Relaxed structures: La4Se3SAt4

In La4Se3SAt4, every S atom was replaced by O or Te. Each began in the structure of La4Se3SAt4, and the atoms and the lattice relaxed within its symmetry.

La4Se3SAt4 (Cm), relaxed in SCAN+rVV10 (VASP):
{"group": "Cm", "cell": {"a": 22.661, "b": 4.842, "c": 8.407, "beta": 97.13}, "sites": [["At", "2a", 0.0723, 0, 0.6925], ["At", "2a", 0.0744, 0.5, 0.1882], ["At", "2a", 0.4266, 0, 0.8115], ["At", "2a", 0.4273, 0.5, 0.3076], ["La", "2a", 0.1654, 0.5, 0.5624], ["La", "2a", 0.166, 0, 0.0477], ["La", "2a", 0.3326, 0.5, 0.9442], ["La", "2a", 0.3356, 0, 0.4463], ["S", "2a", 0.2015, 0.5, 0.8994], ["Se", "2a", 0.2008, 0, 0.3996], ["Se", "2a", 0.2985, 0, 0.1002], ["Se", "2a", 0.2988, 0.5, 0.6004]]}

La4Se3SAt4 (Cm), relaxed in r2SCAN+D4 (our DFT code):
{"group": "Cm", "cell": {"a": 22.917, "b": 4.857, "c": 8.426, "beta": 97.02}, "sites": [["At", "2a", 0.0746, 0, 0.6936], ["At", "2a", 0.0752, 0.5, 0.1897], ["At", "2a", 0.4238, 0, 0.8106], ["At", "2a", 0.4258, 0.5, 0.3065], ["La", "2a", 0.1652, 0.5, 0.5545], ["La", "2a", 0.1683, 0, 0.0566], ["La", "2a", 0.333, 0.5, 0.9513], ["La", "2a", 0.3336, 0, 0.437], ["S", "2a", 0.2982, 0, 0.0996], ["Se", "2a", 0.2017, 0, 0.4004], ["Se", "2a", 0.2021, 0.5, 0.9003], ["Se", "2a", 0.2986, 0.5, 0.5999]]}

La4Se3SAt4 (Cm), relaxed in LDA (CP2K):
{"group": "Cm", "cell": {"a": 22.136, "b": 4.789, "c": 8.312, "beta": 97.17}, "sites": [["At", "2a", 0.0712, 0, 0.6926], ["At", "2a", 0.0735, 0.5, 0.1883], ["At", "2a", 0.4277, 0, 0.8116], ["At", "2a", 0.4284, 0.5, 0.3071], ["La", "2a", 0.1648, 0.5, 0.5625], ["La", "2a", 0.1655, 0, 0.048], ["La", "2a", 0.3331, 0.5, 0.9439], ["La", "2a", 0.3364, 0, 0.4461], ["S", "2a", 0.201, 0.5, 0.9002], ["Se", "2a", 0.2005, 0, 0.3995], ["Se", "2a", 0.2988, 0, 0.1003], ["Se", "2a", 0.2991, 0.5, 0.5998]]}

La4Se3OAt4 (Cm), relaxed in rVV10 (our DFT code):
{"group": "Cm", "cell": {"a": 22.175, "b": 4.917, "c": 8.293, "beta": 96.97}, "sites": [["At", "2a", 0.0685, 0, 0.7113], ["At", "2a", 0.075, 0.5, 0.1804], ["At", "2a", 0.4234, 0, 0.8278], ["At", "2a", 0.4329, 0.5, 0.2909], ["La", "2a", 0.1583, 0.5, 0.5543], ["La", "2a", 0.1815, 0, 0.0694], ["La", "2a", 0.3309, 0, 0.3909], ["La", "2a", 0.3341, 0.5, 0.9493], ["O", "2a", 0.2913, 0, 0.1219], ["Se", "2a", 0.1979, 0, 0.4175], ["Se", "2a", 0.2038, 0.5, 0.901], ["Se", "2a", 0.3023, 0.5, 0.5854]]}

La4Se3OAt4 (Cm), relaxed in HSE06+D3(BJ) (our DFT code):
{"group": "Cm", "cell": {"a": 21.581, "b": 4.824, "c": 8.094, "beta": 96.97}, "sites": [["At", "2a", 0.0657, 0, 0.7068], ["At", "2a", 0.0764, 0.5, 0.1759], ["At", "2a", 0.4255, 0, 0.8211], ["At", "2a", 0.4319, 0.5, 0.2869], ["La", "2a", 0.1654, 0, 0.05], ["La", "2a", 0.1684, 0.5, 0.6083], ["La", "2a", 0.3192, 0.5, 0.9308], ["La", "2a", 0.3423, 0, 0.4459], ["O", "2a", 0.208, 0.5, 0.8792], ["Se", "2a", 0.1987, 0, 0.4152], ["Se", "2a", 0.2964, 0, 0.0985], ["Se", "2a", 0.302, 0.5, 0.5814]]}

La4TeSe3At4 (Cm), relaxed in rVV10 (our DFT code):
{"group": "Cm", "cell": {"a": 22.591, "b": 4.98, "c": 8.689, "beta": 97.31}, "sites": [["At", "2a", 0.0688, 0.5, 0.1933], ["At", "2a", 0.0699, 0, 0.686], ["At", "2a", 0.43, 0.5, 0.316], ["At", "2a", 0.4337, 0, 0.8078], ["La", "2a", 0.1574, 0, 0.0509], ["La", "2a", 0.1632, 0.5, 0.555], ["La", "2a", 0.3388, 0, 0.459], ["La", "2a", 0.3407, 0.5, 0.9329], ["Se", "2a", 0.1984, 0.5, 0.8978], ["Se", "2a", 0.1992, 0, 0.3991], ["Se", "2a", 0.2998, 0.5, 0.5998], ["Te", "2a", 0.3, 0, 0.1024]]}

La4TeSe3At4 (Cm), relaxed in SCAN+rVV10 (VASP):
{"group": "Cm", "cell": {"a": 22.688, "b": 4.936, "c": 8.623, "beta": 97.23}, "sites": [["At", "2a", 0.072, 0.5, 0.1933], ["At", "2a", 0.073, 0, 0.6874], ["At", "2a", 0.4268, 0.5, 0.3163], ["At", "2a", 0.4303, 0, 0.8064], ["La", "2a", 0.1597, 0, 0.0512], ["La", "2a", 0.1648, 0.5, 0.5551], ["La", "2a", 0.3367, 0, 0.4589], ["La", "2a", 0.3388, 0.5, 0.9321], ["Se", "2a", 0.1996, 0.5, 0.8972], ["Se", "2a", 0.1999, 0, 0.3994], ["Se", "2a", 0.2989, 0.5, 0.6], ["Te", "2a", 0.2996, 0, 0.1026]]}

La4TeSe3At4 (Cm), relaxed in r2SCAN+D4 (our DFT code):
{"group": "Cm", "cell": {"a": 22.967, "b": 4.948, "c": 8.646, "beta": 97.11}, "sites": [["At", "2a", 0.0717, 0.5, 0.1945], ["At", "2a", 0.0749, 0, 0.6845], ["At", "2a", 0.4251, 0.5, 0.3113], ["At", "2a", 0.426, 0, 0.806], ["La", "2a", 0.1626, 0, 0.0687], ["La", "2a", 0.1641, 0.5, 0.5421], ["La", "2a", 0.3342, 0, 0.4441], ["La", "2a", 0.3394, 0.5, 0.948], ["Se", "2a", 0.2016, 0, 0.4007], ["Se", "2a", 0.2994, 0.5, 0.6001], ["Se", "2a", 0.3, 0, 0.1023], ["Te", "2a", 0.201, 0.5, 0.8977]]}

La4TeSe3At4 (Cm), relaxed in HSE06+D3(BJ) (our DFT code):
{"group": "Cm", "cell": {"a": 21.948, "b": 4.872, "c": 8.512, "beta": 97.39}, "sites": [["At", "2a", 0.0659, 0.5, 0.191], ["At", "2a", 0.0697, 0, 0.6848], ["At", "2a", 0.4304, 0.5, 0.3147], ["At", "2a", 0.4318, 0, 0.8066], ["La", "2a", 0.1592, 0, 0.0667], ["La", "2a", 0.1607, 0.5, 0.5407], ["La", "2a", 0.3371, 0, 0.4454], ["La", "2a", 0.3432, 0.5, 0.9494], ["Se", "2a", 0.2003, 0, 0.4003], ["Se", "2a", 0.3004, 0.5, 0.6014], ["Se", "2a", 0.3011, 0, 0.1022], ["Te", "2a", 0.2003, 0.5, 0.8969]]}

La4TeSe3At4 (Cm), relaxed in LDA (CP2K):
{"group": "Cm", "cell": {"a": 22.152, "b": 4.877, "c": 8.53, "beta": 97.28}, "sites": [["At", "2a", 0.0683, 0.5, 0.1931], ["At", "2a", 0.0719, 0, 0.684], ["At", "2a", 0.4282, 0.5, 0.3129], ["At", "2a", 0.4292, 0, 0.8063], ["La", "2a", 0.161, 0, 0.0683], ["La", "2a", 0.1623, 0.5, 0.5407], ["La", "2a", 0.3359, 0, 0.4449], ["La", "2a", 0.3414, 0.5, 0.9488], ["Se", "2a", 0.2009, 0, 0.4008], ["Se", "2a", 0.3003, 0.5, 0.6013], ["Se", "2a", 0.3007, 0, 0.1024], ["Te", "2a", 0.2001, 0.5, 0.8965]]}
